Relaxed structures from a DFT study of an O vacancy in a stack of monoclinic HfO2(010) between Mo(110) electrodes

They can include metastable forms and reference structures, such as a clean host or a free molecule. Learned potentials proposed many of the starting structures, and made any amorphous part.

A periodic cell (Hf56Mo75O111), relaxed in HSE06:
242
Lattice="10.59 0 0 -1.6816 10.0883 0 0.6864 0.2743 29.7696" pbc="T T T"
Mo 3.646 1.612 0.025
Mo 6.467 2.222 0.012
Mo 9.125 2.864 0.077
Mo 1.238 3.568 0.074
Mo 6.799 7.626 0.055
Mo 1.668 8.886 0.121
Mo 8.995 0.202 0.2
Mo 6.675 4.993 0.181
Mo 1.362 6.323 0.169
Mo 4.946 0.573 2.157
Mo 7.59 1.226 2.182
Mo 2.45 2.573 2.217
Mo 5.149 3.254 2.167
Mo 7.903 3.95 2.185
Mo -0.046 4.581 2.218
Mo 2.717 5.283 2.175
Mo 5.389 5.926 2.192
Mo 8.142 6.672 2.226
Mo 0.234 7.24 2.223
Mo 3.011 7.97 2.17
Mo 5.692 8.639 2.189
Mo 8.423 9.335 2.223
Mo 0.53 9.977 2.197
Mo -0.217 1.906 2.256
Mo 8.849 0.225 4.426
Mo 0.98 0.902 4.404
Mo 3.687 1.581 4.382
Mo 6.407 2.258 4.38
Mo 9.096 2.915 4.416
Mo 1.234 3.593 4.402
Mo 3.937 4.265 4.376
Mo 6.647 4.946 4.403
Mo 9.361 5.594 4.431
Mo 1.483 6.259 4.387
Mo 4.205 6.955 4.386
Mo 6.921 7.625 4.382
Mo -0.965 8.305 4.448
Mo 1.751 8.966 4.363
Mo 4.457 9.644 4.405
Mo 2.948 7.932 6.53
Mo 4.934 0.537 6.57
Mo 7.636 1.246 6.587
Mo 10.337 1.897 6.625
Mo 2.508 2.596 6.578
Mo 5.187 3.256 6.593
Mo 7.892 3.932 6.629
Mo 0.006 4.606 6.606
Mo 2.703 5.273 6.569
Mo 5.448 5.958 6.598
Mo 0.275 7.309 6.596
Mo 5.672 8.632 6.631
Mo 8.393 9.309 6.64
Mo 0.537 10.011 6.616
Mo 8.109 6.604 6.683
Mo 4.008 7.026 8.632
Mo 1.135 0.871 8.704
Mo 6.331 2.243 8.667
Mo 9.168 2.848 8.719
Mo 1.37 3.51 8.723
Mo 9.494 5.595 8.73
Mo 1.772 8.932 8.696
Mo 4.512 9.686 8.746
Mo 8.756 0.186 8.771
Mo 3.806 1.663 8.836
Mo 3.909 4.348 8.781
Mo -0.944 8.279 8.765
Mo 6.416 5.021 8.877
Mo 1.393 6.164 8.907
Mo 7 7.615 8.876
O 3.469 8.525 10.228
O 6.798 3.495 10.347
O 9.387 4.217 10.347
O 0.37 9.224 10.299
O 9.061 1.48 10.479
O 6.704 6.257 10.632
O 3.557 1.479 10.826
O 1.44 6.465 10.948
Hf 5.05 7.415 11.218
Hf 0 2.68 11.291
Hf 5.207 2.582 11.379
Hf -0.304 7.422 11.37
Hf 2.648 4.948 11.594
Hf 7.896 4.763 11.705
Hf 2.115 9.769 11.685
Hf 7.431 9.931 11.754
O 5.509 0.788 12.286
O 0.227 0.879 12.285
O 4.392 5.905 12.334
O 9.633 5.878 12.443
O 1.315 3.595 12.613
O 6.026 8.547 12.644
O 8.655 8.515 12.75
O 9.233 3.43 12.834
O 3.951 3.503 12.807
O 6.578 3.502 12.84
O 0.739 8.516 12.79
O 3.345 8.486 12.923
O 8.11 0.862 13.198
O 7.118 5.91 13.235
O 2.872 0.804 13.268
O 1.885 5.868 13.402
Hf -0.561 9.879 13.834
Hf 0.134 4.912 13.91
Hf 5.384 4.893 13.894
Hf 4.693 9.861 13.856
Hf 2.76 2.565 14.294
Hf 8.027 2.593 14.322
Hf 2.015 7.631 14.341
Hf 7.309 7.629 14.284
O 1.012 1.547 14.895
O 6.295 1.531 14.939
O 5.471 6.646 14.941
O 8.723 9.008 15.311
O 1.522 3.958 15.416
O 4.172 3.972 15.352
O 9.476 3.987 15.353
O 0.751 8.962 15.443
O 3.424 9.049 15.414
O 6.082 9.015 15.383
O 6.812 3.989 15.456
O 3.654 1.564 15.837
O 8.968 1.558 15.816
O 8.184 6.582 15.788
O 2.833 6.612 15.892
Hf -0.652 7.607 16.422
Hf 0.13 2.591 16.451
Hf 5.416 2.587 16.476
Hf 4.607 7.638 16.494
Hf 2.833 4.843 16.91
Hf 8.143 4.842 16.902
Hf 2.03 9.887 16.914
Hf 7.33 9.892 16.89
O 10.759 0.841 17.52
O 4.611 5.872 17.546
O 9.934 5.876 17.51
O 5.442 0.857 17.571
O 1.421 3.462 17.938
O 0.598 8.5 17.944
O 5.888 8.515 17.936
O 4.068 3.465 18.036
O 6.717 3.457 17.956
O 9.365 3.462 18.009
O 8.526 8.511 18.013
O 3.244 8.512 18.059
O 2.81 0.836 18.432
O 8.099 0.837 18.41
O 7.257 5.893 18.41
O 1.979 5.875 18.454
Hf -0.629 9.886 19.049
Hf 5.501 4.85 19.072
Hf 0.213 4.852 19.063
Hf 4.667 9.893 19.076
Hf 2.789 2.581 19.51
Hf 8.091 2.585 19.493
Hf 1.949 7.629 19.515
Hf 7.248 7.633 19.495
O 1.04 1.549 20.125
O 0.186 6.601 20.132
O 5.484 6.599 20.145
O 6.345 1.544 20.162
O 9.516 3.974 20.518
O 8.673 9.01 20.519
O 1.579 3.976 20.63
O 4.227 3.974 20.565
O 6.873 3.974 20.622
O 0.727 9.015 20.633
O 3.381 9.016 20.565
O 6.024 9.007 20.635
O 8.997 1.545 20.999
O 3.686 1.56 21.044
O 8.133 6.588 21.017
O 2.834 6.595 21.058
Hf 0.159 2.597 21.654
Hf 5.458 2.591 21.671
Hf -0.71 7.638 21.66
Hf 4.593 7.617 21.689
Hf 2.882 4.849 22.127
Hf 8.16 4.842 22.096
Hf 2.018 9.885 22.104
Hf 7.308 9.89 22.078
O 10.765 0.825 22.698
O 9.928 5.868 22.708
O 5.459 0.848 22.755
O 4.649 5.864 22.755
O 6.766 3.45 23.138
O 9.399 3.434 23.142
O 1.482 3.481 23.144
O 0.562 8.518 23.155
O 3.206 8.505 23.243
O 5.844 8.497 23.184
O 8.496 8.486 23.176
O 4.124 3.466 23.273
O 8.11 0.794 23.615
O 2.882 0.795 23.682
O 2.023 5.895 23.69
O 7.291 5.881 23.667
Hf 0.227 4.88 24.239
Hf 5.554 4.829 24.304
Hf -0.689 9.901 24.253
Hf 4.611 9.902 24.278
Hf 2.866 2.56 24.702
Hf 8.189 2.552 24.667
Hf 1.873 7.662 24.727
Hf 7.204 7.658 24.701
O 1.102 1.594 25.194
O 0.123 6.642 25.277
O 6.452 1.5 25.391
O 5.44 6.585 25.375
O 9.554 3.987 25.585
O 8.554 9.05 25.656
O 6.958 3.889 25.79
O 3.27 9.035 25.782
O 1.649 3.917 25.926
O 4.333 4.024 25.858
O 0.591 8.988 25.893
O 5.9 8.978 25.913
O 9.255 1.486 26.123
O 3.915 1.653 26.25
O 2.732 6.634 26.333
O 8.027 6.674 26.303
Hf 4.473 7.643 26.825
Hf 0.364 2.548 26.918
Hf 9.75 7.685 26.881
Hf 5.713 2.578 27.007
Hf 2.986 4.847 27.23
Hf 8.319 4.824 27.175
Hf 6.983 10.071 27.262
Hf 1.573 10.154 27.272
O 1.518 1.015 27.64
O 10.047 5.833 27.665
O 9.382 3.272 27.95
O 7.185 1.304 27.962
O 4.546 5.98 28.097
O 6.699 4.08 28.303
O 8.505 9.086 28.357
O 4.948 0.3 28.461
Mo 10.044 6.034 29.638
Mo 5.011 9.98 29.597
Mo 1.713 1.287 29.664
Mo 4.54 4.489 29.716
Mo -0.315 8.554 29.722
Mo 4.988 7.288 29.757

A periodic cell (Hf56Mo75O111), relaxed in HSE06:
242
Lattice="10.59 0 0 -1.6816 10.0883 0 0.6864 0.2743 29.7696" pbc="T T T"
Mo 3.655 1.605 0.018
Mo 6.482 2.216 0.013
Mo 6.816 7.618 0.05
Mo 9.137 2.859 0.071
Mo 1.25 3.567 0.062
Mo 1.691 8.881 0.115
Mo 9.012 0.193 0.193
Mo 6.693 4.988 0.177
Mo 1.38 6.314 0.162
Mo 4.963 0.563 2.155
Mo 7.607 1.215 2.175
Mo 2.467 2.566 2.216
Mo 5.166 3.244 2.166
Mo 7.923 3.942 2.181
Mo -0.028 4.572 2.214
Mo 2.733 5.275 2.173
Mo 5.405 5.917 2.188
Mo 8.16 6.665 2.219
Mo 0.255 7.233 2.218
Mo 3.027 7.962 2.165
Mo 5.71 8.63 2.186
Mo 8.441 9.327 2.224
Mo 0.548 9.97 2.196
Mo -0.199 1.899 2.252
Mo 8.87 0.211 4.424
Mo 1.001 0.892 4.405
Mo 3.706 1.568 4.382
Mo 6.43 2.246 4.378
Mo 9.118 2.903 4.412
Mo 1.255 3.58 4.402
Mo 3.96 4.253 4.376
Mo 6.667 4.936 4.397
Mo 9.388 5.586 4.428
Mo 1.501 6.248 4.388
Mo 4.224 6.941 4.387
Mo 6.939 7.613 4.381
Mo -0.945 8.293 4.442
Mo 1.768 8.951 4.366
Mo 4.476 9.631 4.402
Mo 2.97 7.918 6.536
Mo 4.957 0.517 6.566
Mo 7.655 1.228 6.589
Mo 10.364 1.883 6.624
Mo 2.538 2.575 6.575
Mo 5.209 3.24 6.585
Mo 7.916 3.919 6.617
Mo 0.027 4.595 6.611
Mo 2.714 5.259 6.58
Mo 5.469 5.944 6.596
Mo 0.294 7.296 6.613
Mo 5.693 8.614 6.634
Mo 8.413 9.294 6.638
Mo 0.557 9.992 6.612
Mo 8.136 6.597 6.673
Mo 4.038 7.008 8.643
Mo 1.144 0.853 8.697
Mo 6.346 2.22 8.656
Mo 9.181 2.855 8.727
Mo 1.388 3.476 8.732
Mo 9.517 5.564 8.742
Mo 1.804 8.928 8.726
Mo 8.784 0.178 8.769
Mo 3.831 1.625 8.823
Mo 3.943 4.308 8.782
Mo 6.517 4.998 8.822
Mo -0.93 8.254 8.773
Mo 4.53 9.655 8.759
Mo 1.435 6.154 8.916
Mo 7.013 7.595 8.866
O 6.835 3.462 10.334
O 3.479 8.505 10.268
O 0.382 9.198 10.339
O 9.416 4.205 10.394
O 9.073 1.499 10.479
O 6.68 6.241 10.63
O 3.555 1.495 10.833
O 1.501 6.343 11.114
Hf 0.038 2.698 11.219
Hf 5.042 7.372 11.216
Hf 5.248 2.556 11.341
Hf -0.227 7.358 11.333
Hf 2.777 4.783 11.367
Hf 7.873 4.788 11.64
Hf 2.12 9.77 11.619
Hf 7.435 9.929 11.716
O 5.517 0.764 12.268
O 0.226 0.906 12.277
O 4.249 5.924 12.401
O 9.595 5.892 12.459
O 1.305 3.795 12.646
O 6.015 8.547 12.634
O 3.944 3.476 12.766
O 6.569 3.509 12.826
O 0.751 8.487 12.815
O 8.644 8.537 12.753
O 9.226 3.435 12.867
O 3.333 8.488 12.961
O 8.1 0.863 13.179
O 7.071 5.925 13.192
O 2.862 0.805 13.256
Hf -0.584 9.907 13.782
Hf 4.708 9.87 13.822
Hf -0.029 4.785 13.89
Hf 5.372 4.896 13.862
Hf 7.304 7.632 14.249
Hf 2.768 2.561 14.278
Hf 7.997 2.574 14.307
Hf 2.033 7.84 14.398
O 0.355 6.574 14.813
O 6.278 1.521 14.932
O 0.999 1.574 14.87
O 5.516 6.627 14.961
O 4.173 3.965 15.325
O 8.734 9.002 15.298
O 9.444 3.947 15.359
O 1.513 3.991 15.365
O 6.804 3.982 15.449
O 6.077 9.01 15.371
O 3.41 9.072 15.43
O 0.765 9.045 15.455
O 8.231 6.549 15.714
O 2.904 6.554 15.692
O 8.964 1.54 15.805
O 3.643 1.58 15.841
Hf -0.666 7.616 16.426
Hf 0.13 2.571 16.452
Hf 5.416 2.599 16.467
Hf 4.624 7.629 16.473
Hf 2.833 4.843 16.872
Hf 8.123 4.844 16.899
Hf 7.329 9.884 16.872
Hf 2.03 9.932 16.957
O 10.765 0.83 17.509
O 4.58 5.888 17.539
O 9.912 5.877 17.499
O 5.444 0.871 17.577
O 1.422 3.465 17.907
O 6.708 3.462 17.95
O 0.599 8.509 17.929
O 5.897 8.511 17.918
O 4.057 3.479 18.014
O 9.358 3.462 17.99
O 3.245 8.508 18.035
O 8.552 8.477 17.964
O 2.809 0.848 18.447
O 8.111 0.829 18.4
O 1.953 5.905 18.37
O 7.234 5.906 18.373
Hf 0.211 4.851 19.047
Hf 5.494 4.852 19.068
Hf -0.625 9.885 19.057
Hf 4.678 9.888 19.076
Hf 2.792 2.598 19.518
Hf 8.093 2.58 19.491
Hf 1.955 7.625 19.507
Hf 7.251 7.629 19.489
O 1.039 1.557 20.113
O 0.198 6.595 20.115
O 5.495 6.599 20.135
O 6.352 1.539 20.154
O 4.23 3.971 20.548
O 9.518 3.97 20.498
O 3.385 9.012 20.545
O 8.673 9.004 20.489
O 1.58 3.989 20.603
O 6.872 3.976 20.606
O 0.731 9.013 20.614
O 6.029 9.004 20.62
O 8.998 1.542 20.988
O 3.686 1.562 21.034
O 2.845 6.582 21.024
O 8.141 6.579 20.991
Hf 0.158 2.599 21.655
Hf 5.461 2.588 21.672
Hf -0.707 7.63 21.658
Hf 4.595 7.616 21.69
Hf 8.159 4.838 22.095
Hf 2.884 4.85 22.129
Hf 2.02 9.884 22.102
Hf 7.308 9.89 22.08
O 5.464 0.842 22.742
O 10.768 0.822 22.684
O 4.649 5.862 22.745
O 9.931 5.863 22.694
O 6.767 3.448 23.126
O 9.399 3.429 23.129
O 1.483 3.482 23.122
O 0.566 8.517 23.137
O 3.21 8.499 23.223
O 5.849 8.498 23.169
O 8.5 8.48 23.151
O 4.127 3.463 23.259
O 8.115 0.795 23.605
O 2.889 0.794 23.669
O 2.026 5.898 23.67
O 7.294 5.88 23.651
Hf 0.234 4.876 24.241
Hf 5.56 4.822 24.308
Hf -0.68 9.9 24.251
Hf 4.617 9.899 24.281
Hf 8.195 2.548 24.677
Hf 2.879 2.557 24.709
Hf 1.881 7.658 24.729
Hf 7.212 7.654 24.701
O 1.112 1.594 25.184
O 0.132 6.639 25.263
O 6.456 1.497 25.383
O 5.449 6.582 25.364
O 9.553 3.988 25.573
O 8.565 9.044 25.635
O 6.959 3.888 25.785
O 4.331 4.016 25.843
O 3.281 9.027 25.764
O 1.653 3.92 25.905
O 0.599 8.986 25.881
O 5.909 8.975 25.902
O 9.262 1.48 26.115
O 3.917 1.642 26.242
O 2.741 6.628 26.318
O 8.035 6.67 26.292
Hf 4.479 7.638 26.824
Hf 0.377 2.548 26.922
Hf 9.755 7.685 26.886
Hf 5.714 2.568 27.022
Hf 2.989 4.839 27.236
Hf 8.322 4.825 27.182
Hf 1.571 10.145 27.284
Hf 6.986 10.07 27.268
O 1.52 1.008 27.631
O 10.057 5.831 27.652
O 9.391 3.271 27.938
O 7.197 1.307 27.954
O 4.556 5.975 28.084
O 6.699 4.075 28.302
O 8.516 9.074 28.34
O 4.961 0.309 28.449
Mo 10.061 6.026 29.633
Mo 5.024 9.973 29.591
Mo 1.724 1.276 29.663
Mo 4.56 4.479 29.706
Mo -0.298 8.546 29.715
Mo 5.001 7.28 29.753

A periodic cell (Hf56Mo75O111, net moment 1 μB), relaxed in HSE06:
242
Lattice="10.59 0 0 -1.6816 10.0883 0 0.6864 0.2743 29.7696" pbc="T T T"
Mo 3.645 1.62 0.022
Mo 6.469 2.228 0.014
Mo 9.126 2.871 0.076
Mo 1.236 3.578 0.068
Mo 6.802 7.631 0.052
Mo 1.677 8.893 0.118
Mo 8.999 0.205 0.197
Mo 6.677 5.002 0.18
Mo 1.367 6.328 0.165
Mo 4.95 0.577 2.156
Mo 7.592 1.229 2.179
Mo 2.454 2.579 2.216
Mo 5.152 3.259 2.168
Mo 7.907 3.954 2.182
Mo -0.042 4.587 2.216
Mo 2.719 5.288 2.175
Mo 5.392 5.931 2.191
Mo 8.146 6.678 2.223
Mo 0.24 7.248 2.22
Mo 3.014 7.974 2.168
Mo 5.696 8.644 2.187
Mo 8.426 9.338 2.223
Mo 0.533 9.983 2.196
Mo -0.213 1.912 2.254
Mo 8.853 0.228 4.424
Mo 0.986 0.906 4.401
Mo 3.692 1.585 4.379
Mo 6.413 2.262 4.378
Mo 9.097 2.919 4.41
Mo 1.237 3.596 4.4
Mo 3.944 4.27 4.375
Mo 6.65 4.95 4.402
Mo 9.367 5.599 4.425
Mo 1.485 6.263 4.388
Mo 4.21 6.958 4.385
Mo 6.923 7.628 4.381
Mo -0.962 8.309 4.442
Mo 1.755 8.969 4.364
Mo 4.46 9.647 4.403
Mo 2.951 7.934 6.531
Mo 4.942 0.541 6.567
Mo 7.637 1.243 6.585
Mo 10.344 1.897 6.626
Mo 2.522 2.601 6.574
Mo 5.189 3.255 6.594
Mo 7.894 3.934 6.621
Mo 0.006 4.608 6.603
Mo 2.707 5.274 6.568
Mo 5.453 5.96 6.601
Mo 0.276 7.313 6.596
Mo 5.675 8.631 6.631
Mo 8.393 9.306 6.631
Mo 0.542 10.009 6.605
Mo 8.119 6.612 6.676
Mo 4.013 7.017 8.634
Mo 1.104 0.89 8.667
Mo 6.33 2.241 8.668
Mo 9.152 2.862 8.711
Mo 1.386 3.515 8.715
Mo 9.502 5.584 8.728
Mo 1.781 8.957 8.697
Mo 4.511 9.678 8.747
Mo 8.762 0.193 8.769
Mo 3.803 1.651 8.838
Mo 3.919 4.342 8.8
Mo 6.466 5.014 8.848
Mo -0.942 8.289 8.774
Mo 1.404 6.165 8.886
Mo 7.013 7.617 8.87
O 3.478 8.516 10.242
O 6.796 3.488 10.354
O 9.405 4.212 10.37
O 0.42 9.168 10.351
O 9.022 1.476 10.496
O 6.716 6.244 10.63
O 3.54 1.484 10.84
O 1.458 6.437 10.945
Hf 0.019 2.633 11.205
Hf 5.068 7.386 11.196
Hf -0.276 7.382 11.344
Hf 5.199 2.584 11.37
Hf 2.667 4.924 11.555
Hf 7.89 4.764 11.684
Hf 2.103 9.765 11.657
Hf 7.424 9.912 11.74
O 0.232 0.848 12.263
O 5.504 0.785 12.283
O 4.364 5.913 12.357
O 9.623 5.883 12.49
O 1.314 3.56 12.583
O 6.008 8.543 12.644
O 9.26 3.409 12.837
O 3.949 3.497 12.824
O 6.585 3.499 12.842
O 0.721 8.477 12.826
O 8.632 8.506 12.783
O 3.339 8.488 12.932
O 8.112 0.854 13.206
O 7.096 5.911 13.227
O 2.865 0.777 13.279
O 1.799 5.875 13.425
Hf 0.12 4.769 13.818
Hf -0.582 9.872 13.816
Hf 4.694 9.873 13.842
Hf 5.378 4.888 13.889
Hf 2.768 2.541 14.297
Hf 8.022 2.59 14.309
Hf 7.29 7.629 14.275
Hf 2.063 7.657 14.294
O 1.003 1.537 14.895
O 6.291 1.531 14.94
O 5.462 6.637 14.955
O 9.481 3.977 15.341
O 8.703 9.025 15.327
O 1.522 3.942 15.408
O 4.174 3.958 15.363
O 3.417 9.047 15.412
O 6.068 9.013 15.388
O 6.816 3.986 15.458
O 0.733 8.859 15.45
O 3.652 1.542 15.839
O 8.956 1.564 15.826
O 8.216 6.574 15.754
O 2.81 6.605 15.88
Hf 0.132 2.585 16.456
Hf 5.419 2.584 16.479
Hf 4.599 7.635 16.499
Hf -0.728 7.682 16.533
Hf 2.834 4.84 16.905
Hf 8.147 4.84 16.889
Hf 2.028 9.877 16.922
Hf 7.306 9.908 16.882
O 10.753 0.832 17.527
O 4.603 5.873 17.549
O 9.95 5.883 17.488
O 5.437 0.846 17.571
O 1.422 3.462 17.935
O 5.886 8.518 17.938
O 4.072 3.463 18.037
O 6.719 3.457 17.955
O 9.367 3.472 18.003
O 0.59 8.521 17.973
O 8.535 8.491 17.992
O 3.236 8.507 18.06
O 2.815 0.844 18.436
O 8.097 0.84 18.415
O 7.259 5.9 18.392
O 1.979 5.878 18.452
Hf 5.503 4.847 19.072
Hf 0.217 4.855 19.066
Hf -0.622 9.915 19.08
Hf 4.664 9.895 19.087
Hf 2.799 2.593 19.519
Hf 8.092 2.591 19.498
Hf 1.95 7.626 19.53
Hf 7.236 7.625 19.508
O 1.046 1.565 20.133
O 0.182 6.607 20.127
O 5.488 6.598 20.146
O 6.345 1.549 20.163
O 9.517 3.978 20.515
O 8.666 9.011 20.503
O 1.579 3.987 20.626
O 4.23 3.978 20.562
O 6.875 3.979 20.62
O 0.725 9.021 20.641
O 3.38 9.017 20.565
O 6.021 9.007 20.637
O 8.998 1.549 20.997
O 3.687 1.564 21.046
O 8.13 6.589 21.016
O 2.835 6.596 21.061
Hf 0.156 2.609 21.668
Hf 5.458 2.595 21.68
Hf -0.714 7.641 21.669
Hf 4.591 7.621 21.702
Hf 8.157 4.845 22.106
Hf 2.882 4.853 22.138
Hf 2.017 9.89 22.115
Hf 7.304 9.898 22.086
O 10.765 0.829 22.695
O 9.929 5.87 22.706
O 5.46 0.85 22.756
O 4.65 5.866 22.756
O 9.397 3.436 23.142
O 1.48 3.487 23.141
O 6.765 3.455 23.137
O 0.56 8.522 23.156
O 3.207 8.507 23.241
O 5.843 8.503 23.184
O 8.494 8.489 23.167
O 4.124 3.468 23.273
O 8.109 0.801 23.615
O 2.883 0.801 23.683
O 2.024 5.901 23.689
O 7.292 5.886 23.667
Hf 5.555 4.831 24.316
Hf 0.228 4.885 24.25
Hf -0.688 9.907 24.26
Hf 4.611 9.907 24.289
Hf 2.87 2.565 24.715
Hf 8.189 2.555 24.682
Hf 1.873 7.665 24.736
Hf 7.204 7.662 24.708
O 1.103 1.601 25.194
O 0.124 6.647 25.275
O 6.451 1.504 25.393
O 5.44 6.59 25.375
O 9.548 3.995 25.584
O 8.554 9.054 25.649
O 6.954 3.895 25.793
O 3.27 9.039 25.78
O 1.646 3.926 25.919
O 4.327 4.026 25.856
O 0.59 8.993 25.892
O 5.9 8.983 25.912
O 9.255 1.489 26.123
O 3.912 1.654 26.251
O 2.732 6.638 26.332
O 8.026 6.68 26.304
Hf 4.471 7.648 26.832
Hf 0.367 2.555 26.927
Hf 9.747 7.693 26.892
Hf 5.708 2.578 27.023
Hf 2.982 4.85 27.239
Hf 8.315 4.833 27.185
Hf 6.979 10.077 27.271
Hf 1.569 10.153 27.283
O 1.516 1.018 27.638
O 10.048 5.839 27.661
O 9.38 3.279 27.946
O 7.189 1.315 27.961
O 4.547 5.984 28.094
O 6.692 4.086 28.305
O 8.508 9.087 28.35
O 4.952 0.317 28.456
Mo 10.048 6.038 29.638
Mo 5.013 9.986 29.595
Mo 1.714 1.289 29.665
Mo 4.547 4.494 29.714
Mo -0.31 8.558 29.721
Mo 4.99 7.294 29.756
